Relaxed structures: R-3m LiPb(11-20) on P63/mcm Sc5Si3(10-10)

8 cells of LiPb(11-20) on 3 of Sc5Si3(10-10), with [1-102] along [1-213]; the film is strained by +1.1% and −3.0% in the plane and +1.1% along its normal. The learned potential PET-MAD placed the film on the substrate, for up to three pairs of terminations. DFT then relaxed up to 6 Å on each side of the interface, with the rest of the substrate held and the rest of the film rigid, and the same atoms of each slab alone.

The interface (40 Li, 40 Pb, 60 Sc and 36 Si atoms), relaxed in r2SCAN+rVV10:
176
Lattice="5.8256 7.8823 0 -11.6513 7.8823 0 0 0 38.4" pbc="T T F"
Sc -7.286 6.184 7.054
Sc -1.46 6.184 7.054
Sc 4.365 6.184 7.054
Sc -10.192 9.587 7.058
Sc -4.367 9.587 7.058
Sc 1.459 9.587 7.058
Si -10.202 6.909 7.16
Si -4.376 6.909 7.16
Si 1.449 6.909 7.16
Si -7.279 8.856 7.164
Si -1.453 8.856 7.164
Si 4.372 8.856 7.164
Sc -1.456 2.974 8.777
Sc -4.367 4.911 8.776
Sc 1.458 4.911 8.776
Sc -7.281 10.856 8.777
Sc -1.456 10.856 8.777
Sc -4.367 12.793 8.776
Sc -11.65 7.881 9.372
Sc -8.738 7.886 9.368
Sc -5.824 7.881 9.372
Sc -2.912 7.886 9.368
Sc 0.001 7.881 9.372
Sc 2.914 7.886 9.368
Si 1.457 2.407 9.707
Si -7.281 5.477 9.7
Si -1.455 5.477 9.7
Si -4.368 10.289 9.707
Si 1.457 10.289 9.707
Si -7.281 13.359 9.7
Si -1.454 1.555 11.231
Si -4.364 6.327 11.227
Si 1.461 6.327 11.227
Si -7.28 9.438 11.231
Si -1.454 9.438 11.231
Si -4.364 14.209 11.227
Sc -5.824 3.943 11.618
Sc -2.911 3.94 11.619
Sc 0.002 3.943 11.618
Sc -8.737 11.822 11.619
Sc -5.824 11.825 11.618
Sc -2.911 11.823 11.619
Sc -7.282 6.93 12.238
Sc -1.456 6.93 12.238
Sc 4.369 6.93 12.238
Sc -10.195 8.834 12.238
Sc -4.369 8.834 12.238
Sc 1.456 8.834 12.238
Sc -1.456 1.904 13.887
Si -4.369 3.111 13.887
Si 1.456 3.111 13.887
Si -1.456 4.772 13.887
Sc -4.369 5.978 13.887
Sc 1.456 5.978 13.887
Sc -7.282 9.786 13.887
Sc -1.456 9.786 13.887
Si -4.369 10.993 13.887
Si -7.282 12.654 13.887
Si -1.456 12.654 13.887
Sc -4.369 13.861 13.887
Sc -7.28 6.917 15.549
Sc 4.376 6.932 15.523
Sc -10.206 8.826 15.525
Sc -4.365 8.836 15.532
Sc -1.442 6.931 15.551
Sc 1.468 8.851 15.568
Sc -0.006 3.959 16.146
Sc 2.904 3.951 16.131
Sc -2.906 3.958 16.169
Sc -5.831 11.783 16.155
Sc -2.914 11.839 16.168
Sc 0.003 11.804 16.186
Si -1.447 1.542 16.569
Si -4.384 6.337 16.575
Si 1.445 6.349 16.593
Si -7.311 9.422 16.587
Si -1.469 9.434 16.597
Si -4.406 14.201 16.583
Si 1.456 2.41 17.91
Si -7.3 13.347 17.906
Si -7.277 5.484 18.039
Si -4.372 10.263 18.022
Si -1.41 5.499 18.066
Si 1.509 10.294 18.099
Sc -8.753 7.851 18.407
Sc -5.836 7.875 18.406
Sc -2.908 7.861 18.411
Sc 2.939 7.854 18.42
Sc -5.819 15.754 18.431
Sc 0.022 7.956 18.463
Sc -1.442 2.946 18.908
Sc -4.284 4.911 18.942
Sc 1.396 4.906 18.965
Sc -7.359 10.862 18.975
Sc -1.558 10.899 18.987
Sc -4.386 12.77 18.96
Li -4.453 9.665 20.526
Pb 1.337 1.995 20.648
Li -1.424 6.092 20.631
Li -7.161 5.788 20.689
Pb -6.964 13.695 20.652
Li 1.618 10.045 20.824
Pb -4.365 6.851 21.119
Pb 1.546 7.181 21.127
Pb -7.19 8.588 21.11
Pb -1.338 9.019 21.225
Li -9.953 7.039 21.449
Li 4.477 8.547 21.438
Pb -3.432 11.89 21.622
Pb -1.37 3.591 21.725
Li 2.301 4.406 21.856
Li -6.437 11.226 21.928
Li 3.31 6.665 23.727
Li 0.45 8.621 23.701
Pb -5.341 3.716 23.799
Pb 0.334 5.626 23.808
Li -5.377 6.658 23.829
Pb -2.486 7.61 23.825
Li -8.232 8.669 23.81
Li 0.553 2.681 23.902
Li -2.269 10.521 23.907
Pb -2.461 1.753 24.023
Li -2.558 4.734 24.05
Pb -8.197 5.69 23.954
Pb -11.227 7.653 24.017
Pb -5.209 9.638 23.972
Li -5.182 12.639 24.028
Pb -8.142 11.615 24.217
Li -0.943 0.753 26.433
Li -3.856 2.724 26.433
Pb -0.943 3.709 26.433
Li -6.768 4.695 26.433
Li 1.97 4.695 26.433
Pb -3.856 5.68 26.433
Li -9.681 6.665 26.433
Li -0.943 6.665 26.433
Pb -6.768 7.65 26.433
Pb 1.97 7.65 26.433
Li -3.856 8.636 26.433
Pb -9.681 9.621 26.433
Pb -0.943 9.621 26.433
Li -6.768 10.606 26.433
Pb -3.856 11.592 26.433
Pb -6.768 13.562 26.433
Li 0.513 2.732 28.895
Li -2.4 4.702 28.895
Li -5.313 6.673 28.895
Li 3.426 6.673 28.895
Li -8.225 8.643 28.895
Li 0.513 8.643 28.895
Li -2.4 10.614 28.895
Li -5.313 12.585 28.895
Pb -2.4 1.747 28.977
Pb -5.313 3.717 28.977
Pb -8.226 5.688 28.977
Pb 0.513 5.688 28.977
Pb -11.139 7.659 28.977
Pb -2.4 7.659 28.977
Pb -5.313 9.629 28.977
Pb -8.226 11.6 28.977
Li -0.95 0.761 31.432
Li -3.863 2.731 31.432
Pb -0.952 3.717 31.428
Li -6.776 4.702 31.432
Li 1.963 4.702 31.432
Pb -3.865 5.688 31.428
Li -9.688 6.673 31.432
Li -0.95 6.673 31.432
Pb -6.778 7.658 31.428
Pb 1.961 7.658 31.428
Li -3.863 8.643 31.432
Pb -9.69 9.629 31.428
Pb -0.952 9.629 31.428
Li -6.776 10.614 31.432
Pb -3.865 11.599 31.428
Pb -6.778 13.57 31.428

The strained slab of R-3m LiPb(11-20) alone (40 Li and 40 Pb atoms), relaxed in r2SCAN+rVV10:
80
Lattice="5.8256 7.8823 0 -11.6513 7.8823 0 0 0 23.04" pbc="T T F"
Li -0.864 0.808 6.525
Li 1.832 4.521 6.481
Li -6.679 4.754 6.512
Li -0.854 6.726 6.507
Pb -6.964 7.703 6.549
Li -4.005 8.465 6.477
Li 1.829 10.437 6.486
Li -6.689 10.663 6.518
Pb -6.964 13.613 6.548
Li -4.009 14.376 6.477
Pb -1.13 3.762 6.552
Pb -3.702 5.536 6.562
Pb 2.118 7.506 6.562
Pb -9.536 9.475 6.562
Pb -1.135 9.676 6.551
Pb -3.707 11.447 6.563
Pb -2.359 1.777 8.973
Li 0.568 2.772 8.985
Pb -5.263 3.742 8.982
Pb -8.186 5.715 8.967
Pb 0.566 5.715 8.979
Li -5.266 6.708 8.98
Pb -11.082 7.687 8.984
Pb -2.36 7.684 8.967
Li 0.56 8.679 8.983
Pb -5.261 9.655 8.981
Pb -8.183 11.631 8.972
Li -5.263 12.623 8.982
Li -2.326 4.754 9.139
Li 3.507 6.732 9.137
Li -8.147 8.7 9.138
Li -2.328 10.664 9.139
Li -0.939 0.723 11.535
Li -3.852 2.694 11.535
Pb -0.939 3.679 11.535
Li -6.765 4.664 11.535
Li 1.974 4.664 11.535
Pb -3.852 5.65 11.535
Li -9.678 6.635 11.535
Li -0.939 6.635 11.535
Pb -6.765 7.62 11.535
Pb 1.974 7.62 11.535
Li -3.852 8.605 11.535
Pb -9.678 9.591 11.535
Pb -0.939 9.591 11.535
Li -6.765 10.576 11.535
Pb -3.852 11.561 11.535
Pb -6.765 13.532 11.535
Li 0.517 2.701 13.996
Li -2.396 4.672 13.996
Li -5.309 6.642 13.996
Li 3.43 6.642 13.996
Li -8.222 8.613 13.996
Li 0.517 8.613 13.996
Li -2.396 10.584 13.996
Li -5.309 12.554 13.996
Pb -2.397 1.717 14.079
Pb -5.309 3.687 14.079
Pb -8.222 5.658 14.079
Pb 0.516 5.658 14.079
Pb -11.135 7.628 14.079
Pb -2.396 7.628 14.079
Pb -5.309 9.599 14.079
Pb -8.222 11.57 14.079
Li -0.946 0.73 16.533
Li -3.859 2.701 16.533
Pb -0.948 3.687 16.53
Li -6.772 4.672 16.533
Li 1.967 4.672 16.533
Pb -3.861 5.657 16.53
Li -9.685 6.642 16.533
Li -0.946 6.642 16.533
Pb -6.774 7.628 16.53
Pb 1.965 7.628 16.53
Li -3.859 8.613 16.533
Pb -9.687 9.598 16.53
Pb -0.948 9.598 16.53
Li -6.772 10.583 16.533
Pb -3.861 11.569 16.53
Pb -6.774 13.54 16.53

The interface (40 Li, 40 Pb, 60 Sc and 36 Si atoms), relaxed in r2SCAN+rVV10:
176
Lattice="5.8256 7.8823 0 -11.6513 7.8823 0 0 0 38.4" pbc="T T F"
Si 1.465 2.266 7.077
Si -7.272 5.614 7.08
Si -1.446 5.614 7.08
Si -4.36 10.148 7.077
Si 1.465 10.148 7.077
Si -7.272 13.496 7.08
Sc 0 0.005 7.546
Sc -8.739 7.878 7.547
Sc -5.826 7.887 7.546
Sc -2.913 7.878 7.547
Sc 0 7.887 7.546
Sc 2.912 7.878 7.547
Sc -4.379 4.866 7.947
Sc 1.447 4.866 7.947
Sc -4.379 12.748 7.947
Sc -1.463 3.013 7.952
Sc -7.289 10.896 7.952
Sc -1.463 10.896 7.952
Sc 1.455 2.033 9.738
Sc -7.28 5.85 9.739
Sc -1.454 5.85 9.739
Si -10.199 6.99 9.744
Si -4.373 6.99 9.744
Si 1.452 6.99 9.744
Si -7.283 8.772 9.745
Si -1.458 8.772 9.745
Si 4.368 8.772 9.745
Sc -4.37 9.915 9.738
Sc 1.455 9.915 9.738
Sc -7.28 13.732 9.739
Sc -1.458 2.998 11.398
Sc -4.367 4.886 11.398
Sc 1.458 4.886 11.398
Sc -7.284 10.881 11.398
Sc -1.458 10.881 11.398
Sc -4.367 12.768 11.398
Sc 0 0 12.001
Sc -8.739 7.882 12.001
Sc -5.826 7.882 12.001
Sc -2.913 7.882 12.001
Sc 0 7.882 12.001
Sc 2.913 7.882 12.001
Si 1.456 2.386 12.419
Si -7.282 5.497 12.419
Si -1.456 5.497 12.419
Si -4.369 10.268 12.419
Si 1.456 10.268 12.419
Si -7.282 13.379 12.419
Si -1.456 1.555 13.857
Si -4.369 6.327 13.857
Si 1.456 6.327 13.857
Si -7.282 9.438 13.857
Si -1.456 9.438 13.857
Si -4.369 14.209 13.857
Sc -2.905 3.941 14.284
Sc 0.009 3.94 14.279
Sc 2.914 3.945 14.307
Sc -5.83 11.824 14.288
Sc -2.918 11.822 14.275
Sc -0.001 11.821 14.288
Sc -7.285 6.932 14.907
Sc -1.448 6.927 14.881
Sc 4.376 6.92 14.905
Sc -4.368 8.832 14.889
Sc 1.463 8.831 14.891
Sc -10.196 8.85 14.906
Sc -1.417 1.902 16.54
Si -4.366 3.087 16.526
Si -1.434 4.779 16.53
Sc -4.368 5.965 16.52
Sc -7.295 9.793 16.549
Sc -1.464 9.773 16.535
Si -4.396 10.972 16.546
Si -1.482 12.654 16.537
Sc -4.365 13.852 16.543
Si 1.428 3.106 16.581
Sc 1.483 5.989 16.56
Si -7.274 12.681 16.583
Sc -1.557 6.958 18.156
Sc -4.388 8.802 18.21
Sc 1.364 8.881 18.238
Sc -7.26 6.842 18.299
Sc 4.404 6.95 18.289
Sc -10.168 8.834 18.264
Sc -2.886 3.875 18.731
Sc -0.016 11.819 18.742
Sc 0.002 4.162 18.847
Sc -2.916 11.732 18.779
Sc -8.745 11.795 18.84
Sc -5.833 11.806 18.83
Si -4.368 6.246 19.111
Si -1.176 1.714 19.189
Si 1.703 6.369 19.176
Si -7.332 9.388 19.152
Si -1.414 9.458 19.171
Si -4.262 14.1 19.168
Pb -2.113 5.885 20.966
Li -5.678 7.691 20.959
Li -0.12 7.888 20.988
Pb -4.223 9.995 20.993
Pb -7.34 5.4 21.144
Li -8.557 7.938 21.051
Pb 2.789 8.476 21.052
Pb -5.641 15.543 21.095
Pb -4.419 3.447 21.406
Li 3.979 5.762 21.392
Li 1.404 2.266 21.472
Li -1.431 3.116 21.494
Li -1.401 10.509 21.546
Pb -7.296 10.882 21.528
Li -4.436 12.746 21.529
Pb 1.132 4.991 21.578
Li -3.071 8.006 23.021
Li -0.203 0.153 23.919
Li 2.784 4.001 23.916
Li -6.013 4.074 23.875
Li -8.749 6.029 23.86
Li -0.298 6.024 23.87
Pb -5.907 7.025 23.902
Pb -0.223 8.958 23.916
Li 2.669 9.944 23.89
Li -5.886 9.953 23.852
Pb -3.095 10.953 23.948
Pb -3.119 5.082 23.971
Pb 2.661 6.952 23.958
Pb -8.868 8.94 23.962
Pb -5.935 13.035 23.993
Pb -0.199 3.004 24.053
Pb -1.618 1.097 26.4
Li 1.295 2.083 26.4
Pb -4.531 3.068 26.4
Li -1.618 4.053 26.4
Pb -7.444 5.038 26.4
Pb 1.295 5.038 26.4
Li -4.531 6.024 26.4
Li 4.208 6.024 26.4
Pb -10.357 7.009 26.4
Pb -1.618 7.009 26.4
Li -7.444 7.994 26.4
Li 1.295 7.994 26.4
Pb -4.531 8.98 26.4
Li -1.618 9.965 26.4
Pb -7.444 10.95 26.4
Li -4.531 11.935 26.4
Li -0.162 0.119 28.861
Li -3.075 2.09 28.861
Pb -0.163 3.076 28.944
Li -5.988 4.061 28.861
Li 2.751 4.061 28.861
Pb -3.076 5.046 28.944
Li -8.901 6.031 28.861
Li -0.162 6.031 28.861
Pb -5.988 7.017 28.944
Pb 2.75 7.017 28.944
Li -3.075 8.002 28.861
Pb -8.901 8.988 28.944
Pb -0.163 8.988 28.944
Li -5.988 9.972 28.861
Pb -3.076 10.958 28.944
Pb -5.988 12.929 28.944
Pb -1.627 1.105 31.395
Li 1.288 2.09 31.398
Pb -4.54 3.075 31.395
Li -1.625 4.06 31.398
Pb -7.453 5.046 31.395
Pb 1.286 5.046 31.395
Li -4.538 6.031 31.398
Li 4.2 6.031 31.398
Pb -10.366 7.017 31.395
Pb -1.627 7.017 31.395
Li -7.451 8.002 31.398
Li 1.288 8.002 31.398
Pb -4.54 8.987 31.395
Li -1.625 9.972 31.398
Pb -7.453 10.958 31.395
Li -4.538 11.943 31.398

The interface (40 Li, 40 Pb, 60 Sc and 36 Si atoms), relaxed in r2SCAN+rVV10:
176
Lattice="5.8256 7.8823 0 -11.6513 7.8823 0 0 0 38.4" pbc="T T F"
Sc -1.455 2.879 7.118
Sc -4.37 5.008 7.117
Sc 1.456 5.008 7.117
Sc -7.281 10.761 7.118
Sc -1.455 10.762 7.118
Sc -4.37 12.89 7.117
Sc -11.648 7.882 7.663
Sc -8.74 7.884 7.663
Sc -5.822 7.882 7.663
Sc -2.914 7.884 7.663
Sc 0.004 7.882 7.663
Sc 2.912 7.884 7.663
Si 1.458 2.413 7.816
Si -7.278 5.47 7.808
Si -1.453 5.47 7.808
Si -4.368 10.296 7.816
Si 1.458 10.296 7.816
Si -7.278 13.352 7.808
Si -1.455 1.544 9.465
Si -4.369 6.341 9.463
Si 1.457 6.341 9.463
Si -7.28 9.427 9.465
Si -1.455 9.427 9.465
Si -4.369 14.223 9.463
Sc -5.825 3.943 9.833
Sc -2.912 3.942 9.833
Sc 0.001 3.943 9.833
Sc 2.913 3.942 9.833
Sc -5.825 11.826 9.833
Sc -2.912 11.825 9.833
Sc -7.283 6.906 10.462
Sc -1.457 6.906 10.462
Sc 4.369 6.906 10.462
Sc -10.196 8.86 10.464
Sc -4.37 8.86 10.464
Sc 1.455 8.86 10.464
Sc -1.456 1.904 12.113
Si -4.369 3.111 12.113
Si 1.456 3.111 12.113
Si -1.456 4.772 12.113
Sc -4.369 5.978 12.113
Sc 1.456 5.978 12.113
Sc -7.282 9.786 12.113
Sc -1.456 9.786 12.113
Si -4.369 10.993 12.113
Si -7.282 12.654 12.113
Si -1.456 12.654 12.113
Sc -4.369 13.861 12.113
Sc -7.282 6.93 13.761
Sc -1.456 6.93 13.761
Sc 4.369 6.93 13.761
Sc -10.195 8.834 13.761
Sc -4.369 8.834 13.761
Sc 1.456 8.834 13.761
Sc -2.911 3.936 14.432
Sc 0.006 3.925 14.429
Sc -5.835 3.955 14.384
Sc 2.911 3.97 14.375
Sc -5.822 11.789 14.351
Sc -2.921 11.872 14.358
Si -7.329 9.43 14.747
Si -1.424 1.573 14.828
Si -4.318 6.309 14.798
Si 1.426 6.317 14.791
Si -1.509 9.432 14.784
Si -4.469 14.222 14.812
Si -4.324 10.29 16.248
Si -7.211 13.379 16.242
Si 1.536 2.384 16.325
Si -7.3 5.471 16.293
Si 1.418 10.335 16.298
Si -1.428 5.467 16.369
Sc -5.815 7.852 16.463
Sc 2.895 7.896 16.519
Sc -8.736 7.832 16.597
Sc -0.012 7.896 16.616
Sc -2.932 7.826 16.715
Sc -0.024 0.099 16.787
Sc -7.182 10.832 17.104
Sc -1.515 10.832 17.18
Sc -4.397 12.786 17.242
Sc 1.449 4.895 17.268
Sc -4.439 4.967 17.298
Sc -1.604 2.975 17.412
Si -6.938 8.711 18.71
Si 1.7 7.041 18.794
Si -1.531 8.762 18.84
Si -10.233 6.964 18.88
Sc -4.271 9.847 18.909
Sc 1.202 9.798 18.931
Sc -7.218 13.821 18.885
Sc -7.489 6.025 18.978
Si -4.903 7.246 18.996
Si 3.745 8.58 18.987
Sc -9.6 9.65 18.968
Sc -1.008 6.092 19.072
Pb -0.103 3.371 20.084
Pb -3.195 4.392 20.167
Pb -6.778 11.159 20.169
Pb -1.906 11.164 20.322
Li -4.445 12.948 20.71
Li -0.085 0.382 20.785
Li -2.985 7.578 20.976
Pb 0.248 8.081 21.247
Pb -8.712 7.834 21.368
Li -5.849 8.759 21.375
Li 3.203 9.581 21.405
Pb -5.842 5.957 21.552
Pb 3.368 6.456 21.57
Li -9.154 10.887 21.713
Li 0.682 5.38 21.793
Li 0.565 10.959 21.831
Li -3.852 10.847 22.89
Li -0.871 3.264 23.367
Pb -3.995 13.791 23.742
Li -3.954 5.128 23.753
Pb -4.061 8.078 23.83
Pb 4.804 8.174 23.797
Pb -1.129 6.213 23.926
Li 1.856 7.203 23.929
Li -1.037 9.141 23.881
Pb -6.904 10.109 23.882
Li -6.826 13.039 23.915
Li -7.031 7.154 24.011
Li -9.812 8.947 23.967
Pb -1.204 12.031 24.028
Pb 1.889 4.202 24.118
Pb 2.049 10.116 24.096
Pb 0.371 2.167 26.408
Pb -2.542 4.137 26.408
Li 0.371 5.122 26.408
Pb -5.455 6.108 26.408
Pb 3.283 6.108 26.408
Li -2.542 7.093 26.408
Pb -8.368 8.078 26.408
Pb 0.371 8.078 26.408
Li -5.455 9.063 26.408
Li 3.283 9.064 26.408
Pb -2.542 10.049 26.408
Li -8.368 11.034 26.408
Li 0.371 11.034 26.408
Pb -5.455 12.019 26.408
Li -2.542 13.005 26.408
Li -5.455 14.975 26.408
Li -1.087 3.159 28.869
Li -3.999 5.13 28.869
Li -6.912 7.101 28.869
Li 1.826 7.101 28.869
Li -9.825 9.071 28.869
Li -1.086 9.071 28.869
Li -3.999 11.042 28.869
Li -6.912 13.012 28.869
Pb 1.826 4.145 28.951
Pb -1.087 6.116 28.951
Pb -4 8.086 28.951
Pb 4.739 8.086 28.951
Pb -6.913 10.057 28.951
Pb 1.826 10.057 28.951
Pb -1.087 12.028 28.951
Pb -4 13.998 28.951
Pb 0.361 2.174 31.403
Pb -2.551 4.145 31.403
Li 0.364 5.13 31.406
Pb -5.464 6.115 31.403
Pb 3.274 6.115 31.403
Li -2.549 7.1 31.406
Pb -8.377 8.086 31.403
Pb 0.361 8.086 31.403
Li -5.462 9.071 31.406
Li 3.276 9.071 31.406
Pb -2.551 10.056 31.403
Li -8.375 11.041 31.406
Li 0.364 11.041 31.406
Pb -5.464 12.027 31.403
Li -2.549 13.012 31.406
Li -5.462 14.983 31.406
